Relaxed structures from a DFT study of these cases:
- the reaction Si* + F* + Htfac(g) → Si(tfac)* + HF(g) (tfac = trifluoroacetylacetonate) at a top Si atom (originally bonded to 3 O and 1 F) on α-cristobalite SiO2(101) with 4.9 F per nm²
- a top Si atom (originally bonded to 3 O and 1 F) carrying 1 tfac (the surface has 1 F fewer; tfac = trifluoroacetylacetonate) on α-cristobalite SiO2(101) with 4.9 F per nm²

They can include metastable forms and reference structures, such as a clean host or a free molecule. Learned potentials proposed many of the starting structures, and made any amorphous part.

A slab (C5F10H12O58Si32), relaxed in r2SCAN+rVV10 with the first 40 atoms held:
117
Lattice="12.8567 0 0 -2.0524 12.6918 0 0 0 27.5" pbc="T T F"
H 7.08 2.814 6
H 3.353 5.987 6
H -0.375 9.16 6
H 8.755 12.333 6
H 1.73 0.184 6.474
H 10.859 3.357 6.474
H 7.132 6.53 6.474
H 3.405 9.703 6.474
O 5.86 1.102 7.332
O 2.133 4.275 7.332
O 11.262 7.448 7.332
O 7.535 10.621 7.332
Si 6.589 2.542 7.355
Si 2.862 5.715 7.355
Si -0.866 8.888 7.355
Si 8.264 12.061 7.355
Si 2.254 0.295 7.843
O 9.267 0.518 7.773
Si 11.383 3.467 7.843
O 5.539 3.691 7.773
Si 7.656 6.64 7.843
O 1.812 6.864 7.773
Si 3.929 9.813 7.843
O 10.941 10.037 7.773
O 0 2.816 7.898
O 9.129 5.989 7.898
O 5.402 9.162 7.898
O 1.675 12.335 7.898
Si 5.232 0.017 8.345
O 2.383 1.84 8.29
Si 1.505 3.19 8.345
O 11.512 5.013 8.29
Si 10.634 6.363 8.345
O 7.785 8.186 8.29
Si 6.907 9.536 8.345
O 4.058 11.358 8.29
O 7.806 2.577 8.414
O 4.078 5.75 8.414
O 0.351 8.923 8.414
O 9.481 12.096 8.414
Si 9.104 1.719 8.845
Si 5.376 4.891 8.846
Si 1.65 8.065 8.844
Si 10.779 11.238 8.843
O 10.407 2.674 8.866
O 6.681 5.846 8.865
O 2.953 9.021 8.865
O -0.775 12.193 8.867
O 5.247 0.651 9.833
O 1.533 3.824 9.828
O 10.678 6.995 9.834
O 6.93 10.15 9.84
O 8.912 1.118 10.33
O 5.173 4.295 10.327
O 1.45 7.473 10.33
O 10.576 10.644 10.33
Si 4.694 0.391 11.33
O 0.217 2.096 11.284
Si 0.979 3.524 11.309
O 9.42 5.263 11.311
Si 10.139 6.707 11.327
Si 6.396 9.861 11.336
O 1.913 11.635 11.323
O 5.688 8.411 11.353
O -0.061 4.684 11.733
O 9.087 7.855 11.749
Si 9.519 1.259 11.821
O 3.655 1.535 11.763
O 7.3 3.781 11.824
Si 5.81 4.404 11.81
Si 2.078 7.62 11.814
Si -1.657 10.786 11.813
O 5.342 11.009 11.756
O 10.987 0.588 11.902
O 3.546 6.961 11.861
O -0.188 10.124 11.874
O 9.682 2.809 12.245
O 2.217 9.175 12.234
O -1.51 12.34 12.239
Si 12.498 0.979 12.286
Si 8.792 4.149 12.288
O 5.924 5.95 12.268
Si 5.048 7.295 12.329
Si 1.319 10.505 12.297
O 5.929 0.397 12.372
O 2.182 3.536 12.37
O 11.348 6.745 12.396
O 7.625 9.924 12.382
O 8.532 0.483 12.827
O 4.9 3.542 12.804
Si -0.198 5.896 12.79
O 1.094 6.844 12.822
Si 8.922 9.07 12.799
O 10.226 10.013 12.835
Si 5.172 12.236 12.791
Si 3.503 2.751 12.855
F 12.568 1.554 13.755
F 8.799 4.715 13.756
F 5.067 7.865 13.794
F 1.332 11.061 13.773
F -0.375 5.304 14.235
F 8.716 8.496 14.243
F 4.959 11.674 14.24
O 3.276 1.928 14.257
O 3.218 4.683 14.451
H 1.628 0.104 15.137
C 2.507 2.014 15.345
C 2.546 4.465 15.452
F 2.243 6.817 15.674
C 2.161 0.682 15.895
C 2.114 3.185 15.915
H 3.079 0.132 16.115
C 2.194 5.673 16.351
H 1.553 0.763 16.792
H 1.494 3.133 16.797
F 0.972 5.556 16.894
F 3.081 5.746 17.362

A slab (C5F10H12O58Si32), relaxed in r2SCAN+rVV10 with the first 40 atoms held:
117
Lattice="12.8567 0 0 -2.0524 12.6918 0 0 0 27.5" pbc="T T F"
H 7.08 2.814 6
H 3.353 5.987 6
H -0.375 9.16 6
H 8.755 12.333 6
H 1.73 0.184 6.474
H 10.859 3.357 6.474
H 7.132 6.53 6.474
H 3.405 9.703 6.474
O 5.86 1.102 7.332
O 2.133 4.275 7.332
O 11.262 7.448 7.332
O 7.535 10.621 7.332
Si 6.589 2.542 7.355
Si 2.862 5.715 7.355
Si -0.866 8.888 7.355
Si 8.264 12.061 7.355
Si 2.254 0.295 7.843
O 9.267 0.518 7.773
Si 11.383 3.467 7.843
O 5.539 3.691 7.773
Si 7.656 6.64 7.843
O 1.812 6.864 7.773
Si 3.929 9.813 7.843
O 10.941 10.037 7.773
O 0 2.816 7.898
O 9.129 5.989 7.898
O 5.402 9.162 7.898
O 1.675 12.335 7.898
Si 5.232 0.017 8.345
O 2.383 1.84 8.29
Si 1.505 3.19 8.345
O 11.512 5.013 8.29
Si 10.634 6.363 8.345
O 7.785 8.186 8.29
Si 6.907 9.536 8.345
O 4.058 11.358 8.29
O 7.806 2.577 8.414
O 4.078 5.75 8.414
O 0.351 8.923 8.414
O 9.481 12.096 8.414
Si 9.104 1.719 8.844
Si 5.375 4.89 8.846
Si 1.65 8.065 8.841
Si 10.779 11.238 8.841
O 10.407 2.675 8.866
O 6.68 5.847 8.865
O 2.953 9.021 8.866
O -0.775 12.193 8.867
O 5.238 0.656 9.831
O 1.534 3.825 9.827
O 10.684 6.999 9.833
O 6.931 10.151 9.841
O 8.92 1.115 10.329
O 5.17 4.291 10.325
O 1.454 7.463 10.323
O 10.578 10.64 10.328
Si 4.681 0.442 11.338
O 0.209 2.097 11.279
Si 0.99 3.516 11.31
O 9.478 5.252 11.33
Si 10.17 6.708 11.333
Si 6.409 9.854 11.338
O 1.895 11.68 11.347
O 5.726 8.39 11.357
O -0.042 4.687 11.737
Si 9.528 1.243 11.821
O 3.677 1.605 11.774
O 7.339 3.782 11.763
Si 5.835 4.369 11.796
O 3.565 6.959 11.846
Si 2.1 7.625 11.795
O 9.106 7.841 11.768
Si -1.643 10.781 11.805
O 5.343 10.985 11.769
O 10.996 0.569 11.904
O -0.175 10.118 11.862
O 2.242 9.187 12.189
O -1.494 12.335 12.233
Si 12.507 0.971 12.278
O 9.7 2.791 12.255
Si 8.816 4.135 12.277
O 5.929 5.916 12.272
Si 5.071 7.272 12.318
Si 1.331 10.51 12.282
O 5.94 0.403 12.359
O 2.179 3.517 12.377
O 11.388 6.766 12.393
O 7.645 9.924 12.376
O 8.541 0.463 12.823
O 4.981 3.47 12.801
Si -0.165 5.905 12.785
O 1.132 6.851 12.822
Si 8.94 9.07 12.801
O 10.246 10.009 12.836
Si 5.169 12.232 12.783
Si 3.512 2.788 12.961
F 12.583 1.537 13.752
F 8.782 4.689 13.751
F 5.076 7.831 13.79
F 1.345 11.002 13.783
O 3.211 1.624 14.17
F -0.337 5.322 14.238
F 4.947 11.682 14.238
F 8.729 8.512 14.252
O 3.333 4.164 14.377
H -0.516 12.485 15.057
C 2.493 1.657 15.269
C 2.648 4.037 15.417
F 2.473 6.399 15.491
C 2.136 0.324 15.801
C 2.128 2.831 15.891
H 0.992 12.426 15.938
C 2.48 5.312 16.255
H 1.586 0.397 16.734
H 1.527 2.806 16.785
F 1.347 5.281 16.966
F 3.507 5.407 17.117

A slab (C5F10H12O58Si32), relaxed in r2SCAN+rVV10 with the first 40 atoms held:
117
Lattice="12.8567 0 0 -2.0524 12.6918 0 0 0 27.5" pbc="T T F"
H 7.08 2.814 6
H 3.353 5.987 6
H -0.375 9.16 6
H 8.755 12.333 6
H 1.73 0.184 6.474
H 10.859 3.357 6.474
H 7.132 6.53 6.474
H 3.405 9.703 6.474
O 5.86 1.102 7.332
O 2.133 4.275 7.332
O 11.262 7.448 7.332
O 7.535 10.621 7.332
Si 6.589 2.542 7.355
Si 2.862 5.715 7.355
Si -0.866 8.888 7.355
Si 8.264 12.061 7.355
Si 2.254 0.295 7.843
O 9.267 0.518 7.773
Si 11.383 3.467 7.843
O 5.539 3.691 7.773
Si 7.656 6.64 7.843
O 1.812 6.864 7.773
Si 3.929 9.813 7.843
O 10.941 10.037 7.773
O 0 2.816 7.898
O 9.129 5.989 7.898
O 5.402 9.162 7.898
O 1.675 12.335 7.898
Si 5.232 0.017 8.345
O 2.383 1.84 8.29
Si 1.505 3.19 8.345
O 11.512 5.013 8.29
Si 10.634 6.363 8.345
O 7.785 8.186 8.29
Si 6.907 9.536 8.345
O 4.058 11.358 8.29
O 7.806 2.577 8.414
O 4.078 5.75 8.414
O 0.351 8.923 8.414
O 9.481 12.096 8.414
Si 9.104 1.719 8.845
Si 5.375 4.89 8.844
Si 1.649 8.064 8.841
Si 10.78 11.237 8.844
O 10.406 2.676 8.866
O 6.68 5.847 8.866
O 2.954 9.018 8.867
O -0.776 12.194 8.866
O 5.234 0.662 9.83
O 1.535 3.836 9.822
O 10.683 7.004 9.829
O 6.933 10.143 9.844
O 8.918 1.116 10.33
O 5.171 4.29 10.322
O 1.445 7.457 10.322
O 10.595 10.634 10.331
O 0.2 2.1 11.248
Si 4.689 0.429 11.34
Si 0.991 3.511 11.301
O 9.504 5.258 11.349
Si 10.184 6.719 11.334
Si 6.421 9.851 11.347
O 1.921 11.659 11.331
O 5.745 8.384 11.379
O 7.356 3.788 11.741
O -0.037 4.681 11.748
Si 9.534 1.241 11.819
O 3.673 1.569 11.806
Si 5.847 4.36 11.788
O 3.576 6.949 11.814
Si 2.11 7.615 11.786
O 9.12 7.848 11.773
Si -1.626 10.792 11.811
O 5.353 10.979 11.776
O 11 0.567 11.894
O -0.159 10.129 11.884
O 2.251 9.172 12.187
O -1.486 12.351 12.212
Si 12.51 0.979 12.264
O 9.708 2.789 12.254
Si 8.827 4.134 12.277
O 5.933 5.903 12.278
Si 5.074 7.258 12.314
Si 1.355 10.506 12.289
O 5.954 0.398 12.354
O 2.184 3.495 12.361
O 11.42 6.792 12.373
O 7.66 9.928 12.381
O 8.55 0.461 12.825
O 5.004 3.442 12.784
Si -0.154 5.91 12.78
O 1.165 6.828 12.833
Si 8.958 9.079 12.806
O 10.26 10.021 12.84
Si 5.179 12.228 12.788
Si 3.523 2.788 12.956
F 12.579 1.58 13.723
F 8.772 4.678 13.754
F 5.039 7.795 13.796
F 1.416 11.002 13.782
O 3.232 1.679 14.216
F -0.359 5.351 14.24
F 4.958 11.68 14.243
O 3.349 4.239 14.304
F 8.75 8.511 14.255
F -0.567 12.438 15.143
C 2.574 1.829 15.339
C 2.719 4.225 15.385
H 3.001 6.323 15.599
C 2.242 2.997 15.938
C 2.227 0.487 15.972
C 2.492 5.506 16.105
H 1.417 5.703 16.135
F 1.293 12.504 16.255
H 1.687 2.989 16.862
F 1.538 0.649 17.11
H 2.833 5.427 17.139

A slab (C5F10H12O58Si32), relaxed in r2SCAN+rVV10 with the first 40 atoms held:
117
Lattice="12.8567 0 0 -2.0524 12.6918 0 0 0 27.5" pbc="T T F"
H 7.08 2.814 6
H 3.353 5.987 6
H -0.375 9.16 6
H 8.755 12.333 6
H 1.73 0.184 6.474
H 10.859 3.357 6.474
H 7.132 6.53 6.474
H 3.405 9.703 6.474
O 5.86 1.102 7.332
O 2.133 4.275 7.332
O 11.262 7.448 7.332
O 7.535 10.621 7.332
Si 6.589 2.542 7.355
Si 2.862 5.715 7.355
Si -0.866 8.888 7.355
Si 8.264 12.061 7.355
Si 2.254 0.295 7.843
O 9.267 0.518 7.773
Si 11.383 3.467 7.843
O 5.539 3.691 7.773
Si 7.656 6.64 7.843
O 1.812 6.864 7.773
Si 3.929 9.813 7.843
O 10.941 10.037 7.773
O 0 2.816 7.898
O 9.129 5.989 7.898
O 5.402 9.162 7.898
O 1.675 12.335 7.898
Si 5.232 0.017 8.345
O 2.383 1.84 8.29
Si 1.505 3.19 8.345
O 11.512 5.013 8.29
Si 10.634 6.363 8.345
O 7.785 8.186 8.29
Si 6.907 9.536 8.345
O 4.058 11.358 8.29
O 7.806 2.577 8.414
O 4.078 5.75 8.414
O 0.351 8.923 8.414
O 9.481 12.096 8.414
Si 9.104 1.719 8.845
Si 5.375 4.89 8.844
Si 1.649 8.064 8.84
Si 10.78 11.237 8.845
O 10.406 2.676 8.866
O 6.68 5.847 8.866
O 2.954 9.018 8.867
O -0.776 12.194 8.866
O 5.233 0.662 9.83
O 1.54 3.835 9.822
O 10.683 7.002 9.832
O 6.93 10.146 9.842
O 8.919 1.116 10.33
O 5.17 4.29 10.322
O 1.446 7.457 10.321
O 10.595 10.634 10.331
O 0.198 2.102 11.248
Si 4.685 0.432 11.341
Si 0.991 3.511 11.299
Si 10.185 6.719 11.338
Si 6.419 9.853 11.344
O 1.914 11.663 11.33
O 9.501 5.26 11.351
O 5.745 8.385 11.378
O 7.356 3.787 11.739
O -0.035 4.686 11.737
Si 9.533 1.241 11.82
O 3.671 1.575 11.807
Si 5.846 4.358 11.787
O 3.577 6.951 11.817
Si 2.111 7.618 11.784
O 9.123 7.85 11.779
Si -1.627 10.793 11.811
O 5.349 10.979 11.775
O 10.999 0.567 11.896
O -0.161 10.127 11.886
O 2.252 9.175 12.182
O -1.485 12.353 12.209
Si 12.51 0.98 12.263
O 9.707 2.789 12.255
Si 8.825 4.134 12.277
O 5.932 5.902 12.277
Si 5.076 7.258 12.314
Si 1.353 10.508 12.287
O 5.949 0.397 12.355
O 2.181 3.496 12.364
O 11.418 6.786 12.381
O 7.659 9.934 12.375
O 8.547 0.462 12.823
O 5.004 3.44 12.783
Si -0.151 5.907 12.778
O 1.165 6.832 12.832
Si 8.955 9.085 12.807
O 10.258 10.026 12.842
Si 5.176 12.228 12.787
Si 3.52 2.791 12.963
F 12.582 1.578 13.724
F 8.766 4.675 13.755
F 5.045 7.796 13.796
F 1.418 11.001 13.781
O 3.221 1.657 14.21
F -0.337 5.334 14.235
F 4.959 11.679 14.242
O 3.354 4.203 14.311
F 8.735 8.527 14.257
F -0.579 12.409 15.139
C 2.562 1.8 15.33
C 2.71 4.191 15.388
H 2.081 6.205 15.399
C 2.225 2.968 15.932
C 2.221 0.456 15.963
C 2.519 5.486 16.094
F 1.29 12.475 16.236
H 3.498 5.879 16.381
H 1.664 2.957 16.852
H 1.89 5.389 16.975
F 1.542 0.616 17.107
